Relaxed structures from a DFT study of an ordered monolayer of the phosphonic acid C6H6F9O3P (R-PO(OH)2 → RPO3H* + ½ H2, R = 1H,1H,2H,2H-perfluorohexyl) on bare Cu(111)

They can include metastable forms, forms that only their symmetry keeps from distorting, and reference structures, such as a clean host or a free molecule. Many lattices were held, and may come from another functional. Learned potentials proposed many of the starting structures, and made any amorphous part.

A slab (12 C, 40 Cu, 18 F, 10 H, 6 O and 2 P atoms), relaxed in rev-vdW-DF2 with the first 20 atoms held:
88
Lattice="10.07 4.3604 0 -2.5175 4.3604 0 0 0 36" pbc="T T F"
Cu 0 1.453 1
Cu 2.518 1.453 1
Cu -1.259 3.634 1
Cu 1.259 3.634 1
Cu 3.776 3.634 1
Cu 6.294 3.634 1
Cu 2.518 5.814 1
Cu 5.035 5.814 1
Cu 7.553 5.814 1
Cu 6.294 7.994 1
Cu 1.259 0.727 3.055
Cu 0 2.907 3.055
Cu 2.517 2.907 3.055
Cu 5.035 2.907 3.055
Cu 1.259 5.087 3.055
Cu 3.776 5.087 3.055
Cu 6.294 5.087 3.055
Cu 8.811 5.087 3.055
Cu 5.035 7.267 3.055
Cu 7.553 7.267 3.055
Cu 0.005 0.01 5.132
Cu 1.241 2.176 5.125
Cu 3.777 2.204 5.132
Cu -0.005 4.367 5.117
Cu 2.528 4.368 5.134
Cu 6.303 6.547 5.106
Cu 3.774 6.566 5.133
Cu -1.258 2.189 5.201
Cu 5.034 4.354 5.154
Cu 7.539 4.388 5.171
Cu 2.532 1.484 7.14
Cu 5.021 5.818 7.12
Cu 6.278 7.997 7.123
Cu 1.257 3.631 7.156
Cu -1.195 3.666 7.229
Cu 2.492 5.823 7.177
Cu 0.012 1.45 7.299
Cu 6.303 3.648 7.271
Cu 3.749 3.662 7.286
Cu 7.561 5.846 7.283
O -1.885 4.597 9.061
O 6.909 6.714 9.075
O 6.374 3.53 9.371
O 3.809 3.746 9.501
O 2.313 5.84 9.566
H 3.025 5.117 9.693
P 7.355 7.947 9.885
P 5.063 3.013 9.975
H 7.709 4.014 10.045
O 8.586 4.284 10.492
H -0.857 2.568 10.972
C -1.739 3.122 11.334
C 5.223 3.045 11.772
H -1.395 4.059 11.806
H 7.219 5.69 11.854
H 1.578 5.549 12.025
H 3.73 7.058 11.989
H 5.164 4.096 12.105
C 7.506 6.646 12.317
C 4.196 2.174 12.507
H 3.2 2.645 12.521
H 6.594 7.188 12.604
F -0.585 1.385 13.324
C 8.267 6.346 13.594
F 7.468 4.146 13.95
F 3.408 5.768 13.939
C 2.134 6.316 13.939
F 1.301 4.119 14.135
F -1.528 3.155 14.269
C 7.465 5.392 14.54
F 2.446 1.436 14.632
F 4.724 3.159 14.602
F 6.169 5.831 14.585
C 1.218 5.35 14.745
F 9.276 4.835 15.97
C 7.975 5.245 16.005
C 1.558 5.186 16.262
F 2.852 4.769 16.382
F 4.696 7.349 16.406
F 0.765 2.932 16.525
F 7.899 6.46 16.624
F 3.938 2.036 16.877
C 7.186 4.24 16.91
C 0.667 4.173 17.048
F -0.626 4.559 17.034
F 5.901 4.629 17.053
F 7.772 4.224 18.13
F 1.094 4.135 18.331

A slab (12 C, 40 Cu, 18 F, 10 H, 6 O and 2 P atoms), relaxed in rev-vdW-DF2 with the first 20 atoms held:
88
Lattice="10.07 4.3604 0 -2.5175 4.3604 0 0 0 36" pbc="T T F"
Cu 0 1.453 1
Cu 2.518 1.453 1
Cu -1.259 3.634 1
Cu 1.259 3.634 1
Cu 3.776 3.634 1
Cu 6.294 3.634 1
Cu 2.518 5.814 1
Cu 5.035 5.814 1
Cu 7.553 5.814 1
Cu 6.294 7.994 1
Cu 1.259 0.727 3.055
Cu 0 2.907 3.055
Cu 2.517 2.907 3.055
Cu 5.035 2.907 3.055
Cu 1.259 5.087 3.055
Cu 3.776 5.087 3.055
Cu 6.294 5.087 3.055
Cu 8.811 5.087 3.055
Cu 5.035 7.267 3.055
Cu 7.553 7.267 3.055
Cu 0.011 0.005 5.141
Cu 1.256 2.187 5.129
Cu 3.76 2.18 5.127
Cu 2.514 4.367 5.103
Cu 5.048 4.355 5.117
Cu 6.306 6.549 5.122
Cu 3.78 6.564 5.115
Cu -0.021 4.377 5.173
Cu 7.543 4.386 5.169
Cu 8.793 6.563 5.192
Cu 2.519 5.803 7.146
Cu 5.035 5.81 7.109
Cu -0.001 1.45 7.163
Cu 1.271 3.66 7.16
Cu 3.782 3.671 7.156
Cu 6.304 8.007 7.155
Cu 2.545 1.518 7.266
Cu -1.234 3.648 7.344
Cu 6.285 3.591 7.259
Cu 7.541 5.829 7.322
O 2.442 1.856 9.258
O 6.292 3.46 9.296
O 7.097 5.931 9.3
O -0.889 3.759 9.411
H 4.504 6.276 9.825
O 0.026 1.262 9.947
H -0.223 2.236 9.856
P 1.569 0.829 9.978
P 6.251 4.851 9.965
O 4.716 5.318 10.04
H 7.805 4.17 11.594
H 5.628 2.692 11.727
C 6.775 4.562 11.665
H 0.565 4.698 11.728
C -0.449 5.134 11.714
H 2.152 1.811 12.079
H -1.676 3.364 12.114
H 6.812 5.517 12.208
C 5.838 3.565 12.366
H 4.879 4.047 12.606
C -1.418 4.327 12.587
H 0.166 0.528 12.744
F 5.106 6.708 13.359
C 6.462 3.059 13.648
F 2.836 5.33 13.719
F 0.283 3.167 13.77
C -0.798 4.024 13.939
F 6.833 4.108 14.449
F 7.933 6.498 14.387
F -0.314 5.171 14.525
C 3.013 6.476 14.465
F 4.313 2.728 14.594
C -1.796 3.353 14.928
F 7.147 8.491 14.976
F 4.725 5.459 15.762
C 3.514 6.08 15.89
F 2.293 4.004 16.024
F -0.105 2.475 16.365
C -1.302 3.132 16.391
F 6.186 2.847 16.642
C 2.575 5.134 16.705
F 7.654 5.409 16.858
F -1.134 4.349 16.983
F 1.422 5.767 17.011
C 7.809 6.669 17.312
F 6.597 7.261 17.395
F 3.204 4.799 17.856
F 8.351 6.617 18.55

A slab (12 C, 40 Cu, 18 F, 10 H, 6 O and 2 P atoms), relaxed in rev-vdW-DF2 with the first 20 atoms held:
88
Lattice="10.07 4.3604 0 -2.5175 4.3604 0 0 0 36" pbc="T T F"
Cu 0 1.453 1
Cu 2.518 1.453 1
Cu -1.259 3.634 1
Cu 1.259 3.634 1
Cu 3.776 3.634 1
Cu 6.294 3.634 1
Cu 2.518 5.814 1
Cu 5.035 5.814 1
Cu 7.553 5.814 1
Cu 6.294 7.994 1
Cu 1.259 0.727 3.055
Cu 0 2.907 3.055
Cu 2.517 2.907 3.055
Cu 5.035 2.907 3.055
Cu 1.259 5.087 3.055
Cu 3.776 5.087 3.055
Cu 6.294 5.087 3.055
Cu 8.811 5.087 3.055
Cu 5.035 7.267 3.055
Cu 7.553 7.267 3.055
Cu 1.257 2.188 5.127
Cu 3.761 2.178 5.128
Cu -2.507 4.364 5.14
Cu 2.514 4.366 5.104
Cu 5.049 4.352 5.119
Cu 6.306 6.547 5.123
Cu 3.78 6.562 5.115
Cu -0.022 4.376 5.175
Cu 7.544 4.385 5.17
Cu 8.791 6.564 5.191
Cu 2.522 5.802 7.148
Cu 5.038 5.807 7.111
Cu 0.001 1.452 7.154
Cu 1.272 3.66 7.164
Cu 3.785 3.67 7.157
Cu 6.308 8.006 7.156
Cu 2.545 1.519 7.266
Cu 6.288 3.59 7.262
Cu 7.547 5.829 7.326
Cu -1.233 3.652 7.353
O 2.437 1.871 9.251
O 6.309 3.449 9.296
O 7.128 5.917 9.304
O -0.875 3.768 9.414
H 4.545 6.267 9.837
H -0.199 2.234 9.887
P 1.595 0.834 9.995
O 0.054 1.27 10.035
P 6.287 4.837 9.975
O 4.759 5.317 10.08
H 7.873 4.138 11.565
H 5.723 2.643 11.744
C 6.844 4.528 11.662
H 0.657 4.699 11.69
C -0.362 5.124 11.712
H 2.237 1.797 12.086
H -1.528 3.321 12.138
H 6.893 5.478 12.215
C 5.924 3.524 12.375
H 4.96 3.995 12.617
C -1.296 4.295 12.602
H 0.272 0.468 12.763
F 5.209 6.691 13.369
C 6.561 3.036 13.659
F 0.461 3.216 13.781
F 2.947 5.302 13.751
C -0.659 4.02 13.952
F 6.928 4.095 14.448
F 8.145 6.438 14.374
F -0.233 5.187 14.542
C 3.126 6.451 14.49
F 4.426 2.697 14.631
C -1.628 3.297 14.933
F 7.288 8.392 14.998
F 4.851 5.436 15.775
C 3.644 6.062 15.911
F 2.389 4.009 16.048
F 0.068 2.403 16.352
C -1.125 3.067 16.391
F 6.328 2.833 16.655
C 2.708 5.124 16.738
F 7.826 5.348 16.857
F -0.943 4.28 16.987
F 1.576 5.775 17.079
C 7.991 6.604 17.317
F 6.782 7.2 17.421
F 3.356 4.761 17.868
F 8.548 6.543 18.549

A slab (6 C, 24 Cu, 9 F, 5 H, 3 O and 1 P atoms), relaxed in rev-vdW-DF2 with the first 12 atoms held:
48
Lattice="5.035 4.3604 0 -2.5175 4.3604 0 0 0 36" pbc="T T F"
Cu 0 1.453 1
Cu -1.259 3.634 1
Cu 1.259 3.634 1
Cu 3.776 3.634 1
Cu 0 5.814 1
Cu 2.518 5.814 1
Cu 0 2.907 3.055
Cu 2.518 2.907 3.055
Cu -1.259 5.087 3.055
Cu 1.259 5.087 3.055
Cu 3.776 5.087 3.055
Cu 2.518 7.267 3.055
Cu 0.007 0.011 5.127
Cu -1.238 2.167 5.132
Cu 2.505 4.345 5.14
Cu 0.013 4.359 5.143
Cu 1.263 6.54 5.108
Cu 1.249 2.183 5.177
Cu -1.255 3.623 7.151
Cu 3.784 3.622 7.159
Cu 0.03 5.833 7.173
Cu 2.529 5.827 7.159
Cu -0.01 1.419 7.294
Cu 1.267 3.664 7.301
O 0.165 1.211 9.314
O 1.11 3.629 9.405
H 0.375 5.071 9.739
O 0.145 6.058 9.71
P 1.152 2.188 9.943
C 0.801 2.239 11.72
H -0.295 2.351 11.767
H 1.577 4.282 11.921
H 1.019 1.249 12.151
F 1.244 7.227 12.158
C 1.447 3.374 12.532
C 2.795 3.024 13.13
H 0.786 3.638 13.371
F 3.324 5.307 13.441
F -1.908 3.859 13.832
F 0.215 6.186 13.824
C 3.285 4.118 14.13
C 2.159 8.273 14.803
F 2.356 4.223 15.131
F 0.085 1.887 15.228
F 2.158 7.096 15.491
C 0.075 0.666 15.815
F -1.19 4.747 16.244
F 4.285 5.063 16.88

A slab (6 C, 24 Cu, 9 F, 5 H, 3 O and 1 P atoms), relaxed in rev-vdW-DF2 with the first 12 atoms held:
48
Lattice="5.035 4.3604 0 -2.5175 4.3604 0 0 0 36" pbc="T T F"
Cu 0 1.453 1
Cu -1.259 3.634 1
Cu 1.259 3.634 1
Cu 3.776 3.634 1
Cu 0 5.814 1
Cu 2.518 5.814 1
Cu 0 2.907 3.055
Cu 2.518 2.907 3.055
Cu -1.259 5.087 3.055
Cu 1.259 5.087 3.055
Cu 3.776 5.087 3.055
Cu 2.518 7.267 3.055
Cu -1.249 2.197 5.134
Cu 1.273 2.177 5.131
Cu -2.495 4.345 5.132
Cu 2.526 4.359 5.11
Cu 1.25 6.528 5.139
Cu -0.007 4.368 5.181
Cu 0.005 1.438 7.137
Cu 1.284 3.646 7.168
Cu 3.794 3.647 7.167
Cu 2.529 5.797 7.165
Cu -1.246 3.597 7.316
Cu 0.023 5.846 7.296
O -0.298 6.105 9.277
O -1.057 3.622 9.387
H -0.4 2.073 9.878
O -0.171 1.098 9.978
P -1.142 5.04 9.984
H 1.377 4.162 11.194
H 1.334 5.901 11.553
C -0.622 4.947 11.707
C 0.911 4.927 11.84
H -1.079 4.041 12.142
H 1.477 1.452 12.243
F 3.459 3.785 12.896
F 3.239 5.969 13.213
C 1.275 4.613 13.279
F 0.901 3.311 13.57
C 2.79 4.739 13.627
F 0.574 5.429 14.138
F -2.109 3.943 14.695
C 3.153 4.572 15.143
F 0.034 1.63 15.395
C 4.671 4.708 15.502
F 2.737 3.343 15.559
F 2.503 5.527 15.872
F 4.851 4.303 16.778

A slab (6 C, 24 Cu, 9 F, 5 H, 3 O and 1 P atoms), relaxed in rev-vdW-DF2 with the first 12 atoms held:
48
Lattice="5.035 4.3604 0 -2.5175 4.3604 0 0 0 36" pbc="T T F"
Cu 0 1.453 1
Cu -1.259 3.634 1
Cu 1.259 3.634 1
Cu 3.776 3.634 1
Cu 0 5.814 1
Cu 2.518 5.814 1
Cu 0 2.907 3.055
Cu 2.518 2.907 3.055
Cu -1.259 5.087 3.055
Cu 1.259 5.087 3.055
Cu 3.776 5.087 3.055
Cu 2.518 7.267 3.055
Cu -2.506 4.367 5.147
Cu 0.01 4.357 5.117
Cu 2.521 4.355 5.116
Cu 1.256 6.532 5.126
Cu -1.235 2.177 5.158
Cu 1.251 2.163 5.172
Cu -1.256 3.614 7.18
Cu 1.316 3.628 7.182
Cu 3.789 3.631 7.191
Cu 0.045 5.842 7.202
Cu 2.535 5.814 7.175
Cu -0.022 1.45 7.362
O -0.265 4.54 8.807
O 0.076 1.324 9.6
P -1.177 4.937 10.003
H 2.67 2.459 10.396
H -1 2.787 10.404
O -1.49 3.573 10.775
C -0.128 5.97 11.046
H 0.796 5.401 11.243
H 0.813 2.623 12.194
F 2.826 4.25 12.182
C 1.779 2.117 12.356
C 2.736 3.12 12.984
H -0.905 5.652 13.065
F 1.485 6.95 13.062
F 1.125 4.255 14.291
C 2.32 3.587 14.41
F 3.538 5.645 14.432
F 2.106 2.475 15.181
C 3.341 4.507 15.162
F 2.021 8.22 15.285
C 2.919 4.935 16.607
F 1.7 5.517 16.615
F 3.827 5.824 17.071
F 2.898 3.867 17.434

A slab (6 C, 28 Cu, 9 F, 5 H, 3 O and 1 P atoms), relaxed in rev-vdW-DF2 with the first 14 atoms held:
52
Lattice="5.035 4.3604 0 -6.2938 2.1802 0 0 0 36" pbc="T T F"
Cu -2.518 1.453 1
Cu 0 1.453 1
Cu -3.776 3.634 1
Cu -1.259 3.634 1
Cu 1.259 3.634 1
Cu 3.776 3.634 1
Cu 0 5.814 1
Cu -1.259 0.727 3.055
Cu -5.035 2.907 3.055
Cu -2.518 2.907 3.055
Cu 0 2.907 3.055
Cu 2.517 2.907 3.055
Cu -1.259 5.087 3.055
Cu 1.259 5.087 3.055
Cu -3.774 2.179 5.146
Cu -1.25 2.158 5.129
Cu 0.011 4.334 5.128
Cu 2.501 4.329 5.143
Cu -1.259 6.53 5.132
Cu 1.272 2.154 5.186
Cu -2.526 4.329 5.15
Cu -2.513 1.398 7.187
Cu -0.019 1.404 7.223
Cu -1.255 3.622 7.177
Cu 3.789 3.608 7.197
Cu -0.001 5.784 7.178
Cu -3.72 3.572 7.333
Cu 1.278 3.63 7.271
O 0.325 2.625 8.964
O -3.739 3.566 9.417
H -1.224 6.425 9.897
P 1.245 1.915 9.979
C 0.254 0.591 10.719
H -0.7 1.044 11.033
O 1.504 2.969 11.16
F -1.341 4.303 11.449
H 2.421 2.993 11.504
H -4.388 1.612 11.563
C -5.347 2.053 11.881
C -1.182 5.289 12.398
H -5.148 2.747 12.714
F 3.82 3.588 12.669
F -0.844 2.295 13.279
F 0.666 4.423 13.633
C -0.682 4.633 13.722
F -2.712 3.352 13.848
C -1.363 3.271 14.082
F -0.904 5.523 14.742
C -1.175 2.799 15.559
F -1.652 1.539 15.677
F 0.137 2.801 15.89
F -1.851 3.595 16.413

A slab (6 C, 28 Cu, 9 F, 5 H, 3 O and 1 P atoms), relaxed in rev-vdW-DF2 with the first 14 atoms held:
52
Lattice="5.035 4.3604 0 -6.2938 2.1802 0 0 0 36" pbc="T T F"
Cu -2.518 1.453 1
Cu 0 1.453 1
Cu -3.776 3.634 1
Cu -1.259 3.634 1
Cu 1.259 3.634 1
Cu 3.776 3.634 1
Cu 0 5.814 1
Cu -1.259 0.727 3.055
Cu -5.035 2.907 3.055
Cu -2.518 2.907 3.055
Cu 0 2.907 3.055
Cu 2.517 2.907 3.055
Cu -1.259 5.087 3.055
Cu 1.259 5.087 3.055
Cu -3.777 2.18 5.147
Cu -1.256 2.168 5.118
Cu 0.017 4.339 5.131
Cu 2.519 4.345 5.141
Cu -1.274 6.517 5.147
Cu 1.279 2.165 5.16
Cu -2.53 4.35 5.181
Cu -2.492 1.466 7.173
Cu -0.001 1.45 7.187
Cu -1.232 3.611 7.208
Cu 1.252 3.645 7.234
Cu -0.015 5.777 7.185
Cu -3.779 3.563 7.3
Cu 3.804 3.626 7.279
O 2.621 3.897 9.028
O -4.013 3.52 9.348
P 2.426 2.713 9.989
H 0.146 3.227 10.256
C 0.966 3.099 10.987
O -2.622 4.889 11
H -2.303 3.98 11.185
H 0.563 1.016 11.517
H 1.133 4.072 11.476
F -1.716 2.221 11.662
C 0.625 2.004 12.005
C -0.718 2.28 12.645
H 1.387 1.948 12.799
F -0.778 3.558 13.168
F 3.947 4.384 13.266
F -3.484 1.582 13.486
C -1.114 1.291 13.78
C -2.509 1.519 14.45
F -0.158 1.382 14.758
F 1.894 3.586 14.821
F -2.492 2.702 15.127
C 2.085 4.766 15.457
F 0.915 5.138 16.023
F 3.007 4.594 16.426

A slab (6 C, 28 Cu, 9 F, 5 H, 3 O and 1 P atoms), relaxed in rev-vdW-DF2 with the first 14 atoms held:
52
Lattice="5.035 4.3604 0 -6.2938 2.1802 0 0 0 36" pbc="T T F"
Cu -2.518 1.453 1
Cu 0 1.453 1
Cu -3.776 3.634 1
Cu -1.259 3.634 1
Cu 1.259 3.634 1
Cu 3.776 3.634 1
Cu 0 5.814 1
Cu -1.259 0.727 3.055
Cu -5.035 2.907 3.055
Cu -2.518 2.907 3.055
Cu 0 2.907 3.055
Cu 2.517 2.907 3.055
Cu -1.259 5.087 3.055
Cu 1.259 5.087 3.055
Cu -3.757 2.151 5.145
Cu 1.257 2.161 5.113
Cu 0.007 4.341 5.123
Cu -2.518 4.359 5.147
Cu -1.269 6.512 5.144
Cu -1.279 2.151 5.153
Cu 2.533 4.349 5.201
Cu 0.015 1.425 7.182
Cu -3.796 3.614 7.172
Cu -1.242 3.6 7.185
Cu 1.232 3.589 7.2
Cu 0.011 5.783 7.184
Cu 3.801 3.578 7.302
Cu -2.529 1.46 7.352
O 3.869 3.583 9.308
O -2.564 1.423 9.386
H 1.579 2.627 10.036
P 2.81 4.436 10.008
O 1.418 3.593 10.08
H 0.326 0.619 11.006
C 3.326 4.626 11.724
C -0.32 0.918 11.849
H -0.392 2.016 11.872
H 3.349 3.603 12.134
H 2.559 5.186 12.277
F -3.765 3.132 12.351
F -0.678 5.596 12.99
C 0.347 0.415 13.114
C -4.585 3.263 13.454
F 1.492 2.421 13.657
F -1.606 3.242 14.005
F -0.479 0.586 14.204
F -3.564 1.359 14.487
C -3.832 2.684 14.699
C -2.469 3.364 15.042
F -2.635 4.672 15.325
F -4.63 2.804 15.797
F -1.936 2.75 16.12
